Relaxed crystal structures

MnAl2Te4 (I-42m), relaxed in HSE06:
{"group": "I-42m", "cell": {"a": 5.949, "c": 12.654}, "sites": [["Mn", "2a", 0, 0, 0], ["Al", "4d", 0, 0.5, 0.25], ["Te", "8i", 0.2313, 0.2313, 0.3756]]}

YMn4Al7Te16 (P-4), relaxed in HSE06:
{"group": "P-4", "cell": {"a": 8.515, "c": 12.723}, "sites": [["Y", "1a", 0, 0, 0], ["Al", "1b", 0, 0, 0.5], ["Al", "1c", 0.5, 0.5, 0], ["Al", "1d", 0.5, 0.5, 0.5], ["Al", "2g", 0, 0.5, 0.0092], ["Al", "2g", 0, 0.5, 0.4974], ["Mn", "4h", 0.2571, 0.7479, 0.2535], ["Te", "4h", 0.0199, 0.2679, 0.1431], ["Te", "4h", 0.5151, 0.7544, 0.12], ["Te", "4h", 0.2515, 0.0153, 0.3771], ["Te", "4h", 0.7473, 0.519, 0.3757]]}

CaMn3GaAl7Te16 (P1), relaxed in HSE06:
{"group": "P1", "cell": {"a": 7.659, "b": 8.474, "c": 14.351, "alpha": 89.21, "beta": 82.14, "gamma": 89.69}, "sites": [["Ca", "1a", 0.4789, 0.2236, 0.0188], ["Ga", "1a", -0.0158, 0.9865, -0.0072], ["Mn", "1a", 0.2568, 0.515, 0.2584], ["Mn", "1a", 0.5015, 0.0008, 0.4993], ["Mn", "1a", 0.7386, 0.4958, 0.7537], ["Al", "1a", 0.7566, 0.7521, 0.2455], ["Al", "1a", 0.0084, 0.2509, 0.5003], ["Al", "1a", 0.2309, 0.7452, 0.7511], ["Al", "1a", 0.513, 0.7395, 0.9946], ["Al", "1a", 0.7556, 0.259, 0.255], ["Al", "1a", -0.0014, 0.7502, 0.5019], ["Al", "1a", 0.2249, 0.2379, 0.7497], ["Te", "1a", 0.7001, 0.9715, 0.9118], ["Te", "1a", 0.9418, 0.5031, 0.181], ["Te", "1a", 0.1806, -0.0024, 0.4303], ["Te", "1a", 0.4109, 0.4919, 0.6902], ["Te", "1a", 0.7015, 0.498, 0.9448], ["Te", "1a", 0.9512, 0.0043, 0.1831], ["Te", "1a", 0.1994, 0.5059, 0.4518], ["Te", "1a", 0.4293, -0.0069, 0.6965], ["Te", "1a", 0.1383, 0.2509, 0.9324], ["Te", "1a", 0.4487, 0.7731, 0.1803], ["Te", "1a", 0.7026, 0.2637, 0.4395], ["Te", "1a", 0.9234, 0.7621, 0.6865], ["Te", "1a", 0.4314, 0.2376, 0.2287], ["Te", "1a", 0.694, 0.7398, 0.4316], ["Te", "1a", 0.9233, 0.2312, 0.6833], ["Te", "1a", 0.1834, 0.7332, 0.9408]]}

CaMn3GaAl7Te16 (P1), relaxed in r2SCAN:
{"group": "P1", "cell": {"a": 7.595, "b": 8.548, "c": 14.303, "alpha": 89.8, "beta": 81.17, "gamma": 89.54}, "sites": [["Ca", "1a", 0.4793, 0.2595, 0.0106], ["Ga", "1a", 0.9844, 0.9913, 0.9959], ["Mn", "1a", 0.26, 0.5059, 0.2562], ["Mn", "1a", 0.5011, 0.0008, 0.4996], ["Mn", "1a", 0.7405, 0.5023, 0.7501], ["Al", "1a", 0.7566, 0.748, 0.2465], ["Al", "1a", 0.0069, 0.2504, 0.4992], ["Al", "1a", 0.2328, 0.7478, 0.7506], ["Al", "1a", 0.513, 0.7527, 0.996], ["Al", "1a", 0.7555, 0.2548, 0.255], ["Al", "1a", -0.0001, 0.7502, 0.501], ["Al", "1a", 0.2236, 0.2407, 0.7493], ["Te", "1a", 0.6967, 0.9878, 0.9177], ["Te", "1a", 0.9451, 0.4978, 0.181], ["Te", "1a", 0.1838, 0.9965, 0.4291], ["Te", "1a", 0.414, 0.4928, 0.6885], ["Te", "1a", 0.7178, 0.5215, 0.9392], ["Te", "1a", 0.9555, -0.0002, 0.1863], ["Te", "1a", 0.2012, 0.5031, 0.449], ["Te", "1a", 0.4327, 0.9956, 0.6958], ["Te", "1a", 0.1289, 0.2571, 0.9335], ["Te", "1a", 0.445, 0.7672, 0.185], ["Te", "1a", 0.6961, 0.2636, 0.4412], ["Te", "1a", 0.9231, 0.7669, 0.6871], ["Te", "1a", 0.4338, 0.2317, 0.2206], ["Te", "1a", 0.6907, 0.7379, 0.4345], ["Te", "1a", 0.9199, 0.2342, 0.6838], ["Te", "1a", 0.1853, 0.7373, 0.9421]]}

SrMn3GaAl7Te16 (P1), relaxed in HSE06:
{"group": "P1", "cell": {"a": 12.107, "b": 12.218, "c": 7.639, "alpha": 65.92, "beta": 67.04, "gamma": 90.88}, "sites": [["Sr", "1a", 0.8381, 0.109, 0.5377], ["Ga", "1a", 0.009, 0.9842, -0.0095], ["Mn", "1a", 0.488, 0.0049, 0.0036], ["Mn", "1a", 0.0007, 0.5026, 1.01], ["Mn", "1a", 0.4999, 0.5022, 0.0004], ["Al", "1a", 0.3779, 0.1224, 0.4938], ["Al", "1a", 0.8759, 0.6208, 0.4969], ["Al", "1a", 0.3711, 0.6249, 0.5001], ["Al", "1a", 0.1308, 0.8682, 0.5108], ["Al", "1a", 0.6343, 0.8709, 0.4584], ["Al", "1a", 0.1232, 0.3747, 0.5012], ["Al", "1a", 0.6062, 0.3776, 0.5282], ["Te", "1a", 0.9376, 0.8862, 0.7968], ["Te", "1a", 0.454, 0.936, 0.7167], ["Te", "1a", 0.9345, 0.4328, 0.7522], ["Te", "1a", 0.4161, 0.4351, 0.7616], ["Te", "1a", 0.6536, 0.2154, 0.8156], ["Te", "1a", 0.1929, 0.1824, 0.758], ["Te", "1a", 0.7008, 0.7004, 0.7283], ["Te", "1a", 0.2037, 0.6945, 0.7493], ["Te", "1a", 0.8142, 0.0605, 0.1695], ["Te", "1a", 0.296, 0.072, 0.254], ["Te", "1a", 0.7986, 0.5641, 0.2607], ["Te", "1a", 0.3051, 0.5676, 0.255], ["Te", "1a", 0.0815, 0.3168, 0.2423], ["Te", "1a", 0.5681, 0.3098, 0.2642], ["Te", "1a", 0.0769, 0.8047, 0.2489], ["Te", "1a", 0.5645, 0.8031, 0.228]]}

SrMn3InAl7Te16 (P1), relaxed in HSE06:
{"group": "P1", "cell": {"a": 13.673, "b": 12.175, "c": 7.674, "alpha": 66.48, "beta": 80.07, "gamma": 116.96}, "sites": [["Sr", "1a", 0.8569, 0.0521, 0.52], ["In", "1a", 0.0075, 0.9894, 0.9941], ["Mn", "1a", 0.0041, 0.5088, 0.0064], ["Mn", "1a", 0.5012, 0.2541, 0.0003], ["Mn", "1a", 0.4884, 0.7481, 0.001], ["Al", "1a", 0.8725, 0.556, 0.5065], ["Al", "1a", 0.3652, 0.3118, 0.4968], ["Al", "1a", 0.3885, 0.8191, 0.4944], ["Al", "1a", 0.1419, 0.9331, 0.5048], ["Al", "1a", 0.1227, 0.4478, 0.5004], ["Al", "1a", 0.6062, 0.1848, 0.5232], ["Al", "1a", 0.6283, 0.6828, 0.4697], ["Te", "1a", 0.9434, 0.8566, 0.7729], ["Te", "1a", 0.9299, 0.3977, 0.7603], ["Te", "1a", 0.4161, 0.1521, 0.7559], ["Te", "1a", 0.4481, 0.6545, 0.7261], ["Te", "1a", 0.6523, 0.042, 0.8057], ["Te", "1a", 0.6975, 0.5493, 0.7332], ["Te", "1a", 0.1926, 0.297, 0.7508], ["Te", "1a", 0.2126, 0.795, 0.7477], ["Te", "1a", 0.7987, 0.9617, 0.1884], ["Te", "1a", 0.8003, 0.4651, 0.265], ["Te", "1a", 0.3015, 0.2193, 0.2492], ["Te", "1a", 0.3057, 0.7263, 0.2621], ["Te", "1a", 0.0978, 0.3788, 0.2265], ["Te", "1a", 0.0776, 0.8314, 0.2596], ["Te", "1a", 0.5595, 0.5816, 0.2359], ["Te", "1a", 0.5747, 0.1012, 0.2562]]}

EuMn3InAl7Te16 (P1), relaxed in HSE06:
{"group": "P1", "cell": {"a": 13.663, "b": 12.168, "c": 7.672, "alpha": 66.49, "beta": 80.06, "gamma": 116.96}, "sites": [["Eu", "1a", 0.8574, 0.0521, 0.5201], ["In", "1a", 0.0076, 0.99, 0.9933], ["Mn", "1a", 0.004, 0.5082, 0.0061], ["Mn", "1a", 0.5014, 0.2539, 0.0003], ["Mn", "1a", 0.4891, 0.7483, 0.0006], ["Al", "1a", 0.8726, 0.5561, 0.5059], ["Al", "1a", 0.3657, 0.3118, 0.4965], ["Al", "1a", 0.3881, 0.8187, 0.4944], ["Al", "1a", 0.1415, 0.9329, 0.5049], ["Al", "1a", 0.1226, 0.4473, 0.5001], ["Al", "1a", 0.6068, 0.1846, 0.5222], ["Al", "1a", 0.6283, 0.6829, 0.4701], ["Te", "1a", 0.9427, 0.8569, 0.7724], ["Te", "1a", 0.9299, 0.3974, 0.7597], ["Te", "1a", 0.4166, 0.1518, 0.7555], ["Te", "1a", 0.4475, 0.6539, 0.7266], ["Te", "1a", 0.6538, 0.0422, 0.8041], ["Te", "1a", 0.6976, 0.5492, 0.7332], ["Te", "1a", 0.1932, 0.2973, 0.7505], ["Te", "1a", 0.2122, 0.7948, 0.748], ["Te", "1a", 0.7989, 0.9622, 0.1903], ["Te", "1a", 0.8005, 0.4654, 0.2641], ["Te", "1a", 0.3017, 0.2192, 0.2491], ["Te", "1a", 0.3057, 0.7261, 0.2615], ["Te", "1a", 0.0966, 0.3769, 0.2275], ["Te", "1a", 0.0777, 0.8317, 0.259], ["Te", "1a", 0.5601, 0.5817, 0.2358], ["Te", "1a", 0.5747, 0.1006, 0.2558]]}

SrMn3InAl7Te16 (P1), relaxed in r2SCAN:
{"group": "P1", "cell": {"a": 12.268, "b": 13.63, "c": 7.635, "alpha": 80.03, "beta": 66.68, "gamma": 117.08}, "sites": [["Sr", "1a", 0.9347, 0.1155, 0.5035], ["Mn", "1a", 0.9985, 0.9898, 1.0021], ["In", "1a", 0.4918, 0.0021, 0.9974], ["Mn", "1a", 0.2583, 0.5053, 0.993], ["Mn", "1a", 0.7492, 0.5024, 0.0033], ["Al", "1a", 0.4356, 0.1281, 0.4987], ["Al", "1a", 0.1779, 0.6078, 0.5005], ["Al", "1a", 0.6934, 0.6359, 0.4994], ["Al", "1a", 0.0565, 0.8529, 0.5227], ["Al", "1a", 0.5669, 0.8772, 0.4665], ["Al", "1a", 0.3261, 0.3803, 0.4911], ["Al", "1a", 0.797, 0.3811, 0.5082], ["Te", "1a", 0.8872, 0.8844, 0.794], ["Te", "1a", 0.3919, 0.927, 0.7325], ["Te", "1a", 0.1524, 0.4258, 0.7479], ["Te", "1a", 0.6427, 0.4414, 0.7537], ["Te", "1a", 0.7724, 0.2146, 0.7818], ["Te", "1a", 0.2876, 0.1906, 0.7511], ["Te", "1a", 0.0465, 0.6778, 0.756], ["Te", "1a", 0.5446, 0.7079, 0.7334], ["Te", "1a", 0.8291, 0.0643, 0.1863], ["Te", "1a", 0.3232, 0.0642, 0.2641], ["Te", "1a", 0.0828, 0.5597, 0.251], ["Te", "1a", 0.5976, 0.5742, 0.2552], ["Te", "1a", 0.2697, 0.3357, 0.2101], ["Te", "1a", 0.7169, 0.3065, 0.2549], ["Te", "1a", 0.4615, 0.7947, 0.2368], ["Te", "1a", 0.9781, 0.8036, 0.255]]}

PbMn3InAl7Te16 (P1), relaxed in HSE06:
{"group": "P1", "cell": {"a": 12.142, "b": 13.588, "c": 7.666, "alpha": 80.25, "beta": 66.75, "gamma": 117.61}, "sites": [["Pb", "1a", 0.9111, 0.1058, 0.5226], ["Mn", "1a", 0.9986, 0.9885, 0.0022], ["In", "1a", 0.4968, 0.0062, 0.9953], ["Mn", "1a", 0.2514, 0.4999, 1], ["Mn", "1a", 0.7471, 0.5018, 0.0028], ["Al", "1a", 0.437, 0.1284, 0.4976], ["Al", "1a", 0.1795, 0.6097, 0.4991], ["Al", "1a", 0.6871, 0.6345, 0.5002], ["Al", "1a", 0.0566, 0.8534, 0.5186], ["Al", "1a", 0.5669, 0.8789, 0.4687], ["Al", "1a", 0.3172, 0.3742, 0.494], ["Al", "1a", 0.7941, 0.3832, 0.5132], ["Te", "1a", 0.8875, 0.887, 0.7863], ["Te", "1a", 0.3944, 0.9291, 0.7336], ["Te", "1a", 0.151, 0.4256, 0.7455], ["Te", "1a", 0.6327, 0.4399, 0.7585], ["Te", "1a", 0.7787, 0.2238, 0.7841], ["Te", "1a", 0.2909, 0.1921, 0.7476], ["Te", "1a", 0.049, 0.6804, 0.7514], ["Te", "1a", 0.5435, 0.7086, 0.735], ["Te", "1a", 0.8334, 0.0681, 0.1869], ["Te", "1a", 0.3252, 0.0651, 0.2626], ["Te", "1a", 0.0825, 0.5631, 0.2522], ["Te", "1a", 0.5916, 0.5733, 0.253], ["Te", "1a", 0.2397, 0.3144, 0.2341], ["Te", "1a", 0.7209, 0.3084, 0.2545], ["Te", "1a", 0.4656, 0.7983, 0.2332], ["Te", "1a", 0.9753, 0.8002, 0.2554]]}

TlMn3Al7SnTe16 (P1), relaxed in HSE06:
{"group": "P1", "cell": {"a": 12.101, "b": 13.561, "c": 7.726, "alpha": 79.63, "beta": 66.67, "gamma": 116.63}, "sites": [["Tl", "1a", 0.9364, 0.1175, 0.4964], ["Mn", "1a", 0.9957, 0.9916, 0.0005], ["Sn", "1a", 0.4891, 0.0003, 0.9957], ["Mn", "1a", 0.2545, 0.5034, 0.9961], ["Mn", "1a", 0.7492, 0.5021, 0.002], ["Al", "1a", 0.4366, 0.131, 0.4941], ["Al", "1a", 0.1798, 0.6109, 0.5005], ["Al", "1a", 0.6922, 0.6343, 0.5007], ["Al", "1a", 0.0562, 0.8621, 0.5181], ["Al", "1a", 0.5665, 0.8761, 0.4683], ["Al", "1a", 0.3221, 0.38, 0.4953], ["Al", "1a", 0.7996, 0.3804, 0.5105], ["Te", "1a", 0.8812, 0.8931, 0.7882], ["Te", "1a", 0.3885, 0.926, 0.7162], ["Te", "1a", 0.1474, 0.4251, 0.7503], ["Te", "1a", 0.6399, 0.4387, 0.7546], ["Te", "1a", 0.7831, 0.2152, 0.7763], ["Te", "1a", 0.2899, 0.1934, 0.7488], ["Te", "1a", 0.0487, 0.6857, 0.7462], ["Te", "1a", 0.5446, 0.7064, 0.7342], ["Te", "1a", 0.8309, 0.0685, 0.2008], ["Te", "1a", 0.3233, 0.0747, 0.2629], ["Te", "1a", 0.0837, 0.5639, 0.2539], ["Te", "1a", 0.5969, 0.5751, 0.2567], ["Te", "1a", 0.2598, 0.3294, 0.2234], ["Te", "1a", 0.7207, 0.3074, 0.2573], ["Te", "1a", 0.467, 0.7894, 0.2406], ["Te", "1a", 0.9779, 0.8057, 0.2569]]}

SrMn3InAl7Te16 (P1), relaxed in HSE06:
{"group": "P1", "cell": {"a": 11.847, "b": 13.5, "c": 7.808, "alpha": 79.98, "beta": 67.3, "gamma": 115.88}, "sites": [["In", "1a", 0.9461, 0.1317, 0.4845], ["Sr", "1a", 0.4876, -0.0094, 0.0046], ["Mn", "1a", 0.0036, 0.9982, -0.002], ["Mn", "1a", 0.2563, 0.509, -0.0026], ["Mn", "1a", 0.7468, 0.4944, -0.004], ["Al", "1a", 0.4328, 0.1307, 0.4908], ["Al", "1a", 0.1777, 0.6131, 0.5136], ["Al", "1a", 0.6906, 0.6294, 0.4973], ["Al", "1a", 0.0508, 0.8696, 0.5192], ["Al", "1a", 0.5595, 0.8667, 0.4884], ["Al", "1a", 0.3151, 0.3778, 0.507], ["Al", "1a", 0.8158, 0.3857, 0.4812], ["Te", "1a", 0.8843, 0.9234, 0.7665], ["Te", "1a", 0.3883, 0.9287, 0.6988], ["Te", "1a", 0.1437, 0.4264, 0.7613], ["Te", "1a", 0.6483, 0.4368, 0.7354], ["Te", "1a", 0.8106, 0.2228, 0.7247], ["Te", "1a", 0.2932, 0.1968, 0.751], ["Te", "1a", 0.0361, 0.6886, 0.751], ["Te", "1a", 0.5484, 0.7005, 0.744], ["Te", "1a", 0.8294, 0.0616, 0.2374], ["Te", "1a", 0.3078, 0.0749, 0.2775], ["Te", "1a", 0.0921, 0.5757, 0.2494], ["Te", "1a", 0.5918, 0.5623, 0.2594], ["Te", "1a", 0.2449, 0.324, 0.238], ["Te", "1a", 0.7191, 0.3033, 0.2478], ["Te", "1a", 0.4617, 0.7712, 0.272], ["Te", "1a", 0.9728, 0.8069, 0.2599]]}

SrMn3InAl7Te16 (P1), relaxed in HSE06:
{"group": "P1", "cell": {"a": 12.715, "b": 14.284, "c": 7.416, "alpha": 78.86, "beta": 64.52, "gamma": 116.55}, "sites": [["Sr", "1a", 0.9363, 0.118, 0.4963], ["In", "1a", 0.4907, -0.0005, 0.9916], ["Mn", "1a", 0.4364, 0.1272, 0.4875], ["Mn", "1a", 0.1797, 0.6112, 0.5086], ["Mn", "1a", 0.69, 0.6291, 0.5032], ["Al", "1a", 0.9956, 0.986, -0.0014], ["Al", "1a", 0.258, 0.5078, 0.9965], ["Al", "1a", 0.7502, 0.4989, 0.003], ["Al", "1a", 0.0579, 0.8602, 0.5139], ["Al", "1a", 0.5583, 0.8711, 0.4735], ["Al", "1a", 0.3181, 0.3764, 0.5057], ["Al", "1a", 0.8097, 0.3827, 0.4987], ["Te", "1a", 0.8848, 0.8895, 0.8029], ["Te", "1a", 0.3993, 0.9265, 0.7289], ["Te", "1a", 0.1547, 0.4238, 0.7768], ["Te", "1a", 0.6523, 0.434, 0.7666], ["Te", "1a", 0.7692, 0.2074, 0.7784], ["Te", "1a", 0.2655, 0.1816, 0.7665], ["Te", "1a", 0.0264, 0.6798, 0.769], ["Te", "1a", 0.5294, 0.6994, 0.7484], ["Te", "1a", 0.8337, 0.0535, 0.1831], ["Te", "1a", 0.3213, 0.0602, 0.2489], ["Te", "1a", 0.0921, 0.5628, 0.2328], ["Te", "1a", 0.5938, 0.5586, 0.2477], ["Te", "1a", 0.2658, 0.3447, 0.2093], ["Te", "1a", 0.7299, 0.321, 0.2412], ["Te", "1a", 0.4719, 0.8063, 0.2277], ["Te", "1a", 0.9849, 0.8156, 0.24]]}
